Relaxed structures: In0.75Al0.1875Ga0.0625P/Zn0.3125Cd0.1875Mg0.5S on GaAs(110)

Each layer is strained to the substrate's lattice, and an alloy is one quasirandom cell.

Bulk In0.75Al0.1875Ga0.0625P, strained in its (110) plane (3 Al, 1 Ga, 12 In and 16 P atoms), relaxed in r2SCAN+rVV10:
32
Lattice="7.9917 0 0 0 11.302 0 0 0 8.2957" pbc="T T T"
P 5.995 9.717 0.931
P 1.989 4.223 1.035
P 6.005 4.196 1.038
In 4.012 5.707 1.015
In 7.978 5.708 1.015
P 1.996 9.81 1.04
In 4.02 11.282 1.02
In 7.968 11.292 1.02
P 4.004 1.39 3.116
P 7.978 1.301 3.224
In 1.974 2.87 3.172
In 6.014 2.87 3.168
P 3.998 6.987 3.221
P 7.99 6.954 3.214
In 1.982 8.47 3.17
In 6.011 8.479 3.164
P 1.998 4.422 5.2
P 5.994 4.397 5.185
Ga 4.012 5.698 5.198
Al 7.977 5.693 5.199
P 1.899 9.965 5.187
In 4.02 11.297 5.201
Al 7.97 11.294 5.202
P 6.095 9.87 5.293
P 0 1.33 7.145
P 7.893 7.042 7.149
P 4.091 7.072 7.139
In 1.975 2.881 7.208
In 6.016 2.877 7.202
In 1.982 8.466 7.204
Al 6.01 8.455 7.204
P 3.995 1.421 7.254

Bulk Zn0.3125Cd0.1875Mg0.5S, strained in its (110) plane (3 Cd, 8 Mg, 16 S and 5 Zn atoms), relaxed in r2SCAN+rVV10:
32
Lattice="7.9917 0 0 0 11.302 0 0 0 7.8575" pbc="T T T"
Mg 4.004 0.013 1.014
S 2 4.368 1.016
S 5.992 4.385 1.04
Zn 7.983 5.649 1.022
Zn 4.006 5.663 1.016
S 1.943 9.977 1.041
Zn 7.989 11.293 1.021
S 6.059 9.933 1.097
S 7.984 1.414 2.892
Mg 6.003 2.848 2.921
Mg 1.966 2.863 2.943
S 7.94 7.028 2.945
S 4.063 7.097 2.88
Mg 1.986 8.414 2.899
Zn 6.025 8.429 2.921
S 3.986 1.483 2.954
S 6.056 4.321 4.845
S 1.999 9.888 4.83
S 5.995 9.854 4.797
S 1.931 4.294 4.916
Mg 3.997 5.637 4.863
Zn 7.986 5.642 4.874
Mg 0 11.272 4.874
Mg 3.996 11.276 4.875
S 0.055 1.314 6.935
S 3.935 1.392 6.867
Cd 6.02 2.842 6.894
Mg 1.97 2.866 6.924
S 0 6.868 6.877
S 3.998 6.931 6.925
Cd 1.974 8.44 6.896
Cd 6.02 8.442 6.904

A superlattice of the two layers (6 Al, 6 Cd, 2 Ga, 24 In, 16 Mg, 32 P, 32 S and 10 Zn atoms), relaxed in r2SCAN:
128
Lattice="7.9917 0 0 0 11.302 0 0 0 32.3065" pbc="T T T"
P 1.995 4.128 1.007
In 3.987 0.048 1.139
P 6 4.214 1.065
In 0.031 5.64 1.111
P 1.994 9.863 1.08
P 5.998 9.879 1.094
In 0.009 0.05 1.21
In 3.967 5.635 1.199
P 3.998 1.502 3.192
In 6.018 2.973 3.237
P 0.005 7.021 3.241
In 1.98 8.56 3.226
P 7.988 1.417 3.35
In 1.975 2.988 3.251
P 3.996 7.07 3.295
In 6.018 8.562 3.251
In 4.026 0.07 5.259
Al 7.976 0.069 5.296
P 2.001 4.523 5.281
P 5.998 4.491 5.259
Ga 4.016 5.795 5.283
Al 7.979 5.79 5.257
P 1.903 10.039 5.257
P 6.102 9.942 5.385
P 0.004 1.414 7.229
P 7.896 7.126 7.218
P 4.097 7.159 7.225
P 4.001 1.5 7.314
In 1.98 2.964 7.277
In 6.02 2.961 7.269
In 1.986 8.548 7.279
Al 6.016 8.539 7.296
P 6.002 9.801 9.313
In 4.026 0.064 9.383
In 7.973 0.074 9.396
P 1.993 4.302 9.402
P 6.012 4.278 9.401
In 4.017 5.784 9.388
In 7.985 5.793 9.385
P 2.001 9.896 9.404
P 4.009 1.458 11.489
In 1.983 2.943 11.536
In 6.016 2.944 11.525
In 1.99 8.561 11.536
In 6.014 8.565 11.545
P 7.982 1.377 11.596
P 0.005 7.041 11.584
P 4.002 7.069 11.585
P 6 4.476 13.535
In 4.027 0.106 13.611
Al 7.973 0.08 13.583
P 2.003 4.501 13.559
Ga 4.019 5.79 13.567
Al 7.981 5.776 13.57
P 1.909 10.05 13.561
P 6.097 9.948 13.677
In 1.983 2.913 15.523
In 6.01 2.908 15.505
P 4.106 7.096 15.542
In 1.974 8.445 15.491
Al 6.034 8.474 15.543
P 7.989 1.361 15.56
P 7.891 7.031 15.569
P 3.999 1.469 15.708
Zn 7.978 11.268 17.446
Zn 4.028 5.725 17.451
Zn 7.962 5.71 17.509
S 6.07 9.748 17.497
S 1.995 4.413 17.588
S 5.998 4.36 17.585
S 1.926 9.891 17.583
Mg 4.018 11.185 17.615
S 7.981 1.319 19.387
Mg 1.967 2.779 19.431
Mg 6.011 2.759 19.43
S 4.046 7.035 19.422
Zn 6.018 8.329 19.435
S 3.991 1.398 19.516
S 7.933 6.964 19.517
Mg 1.968 8.34 19.467
S 5.985 9.798 21.275
S 1.927 4.199 21.413
S 6.042 4.229 21.354
Zn 7.977 5.541 21.407
Mg 3.988 5.553 21.382
S 1.996 9.832 21.367
Mg 3.991 11.216 21.438
Mg 7.985 11.204 21.387
S 0.048 1.238 23.446
S 3.923 1.314 23.423
Mg 1.962 2.788 23.423
Cd 6.008 2.762 23.415
S 3.993 6.849 23.439
S 7.982 6.786 23.395
Cd 1.968 8.357 23.421
Cd 6.012 8.367 23.384
S 1.994 4.284 25.373
S 5.985 4.301 25.422
Zn 4 5.584 25.397
Zn 7.977 5.564 25.397
S 1.937 9.891 25.426
S 6.055 9.851 25.446
Mg 3.997 11.219 25.412
Zn 7.987 11.216 25.394
S 0 1.337 27.267
S 3.991 1.403 27.341
Mg 1.975 2.785 27.296
Mg 6.012 2.761 27.299
S 7.934 6.949 27.309
S 4.05 7.022 27.259
Mg 1.973 8.336 27.289
Zn 6.018 8.347 27.271
S 5.994 9.768 29.146
S 6.043 4.242 29.215
Mg 4.001 5.578 29.248
Zn 7.973 5.554 29.227
S 2 9.82 29.197
Mg 4.006 11.174 29.237
Mg 7.982 11.172 29.229
S 1.938 4.23 29.26
S 3.944 1.298 31.226
Mg 1.977 2.761 31.22
S 7.99 6.872 31.182
S 0.043 1.267 31.259
Cd 6.003 2.816 31.313
S 3.996 6.901 31.298
Cd 1.984 8.456 31.326
Cd 6.006 8.461 31.332
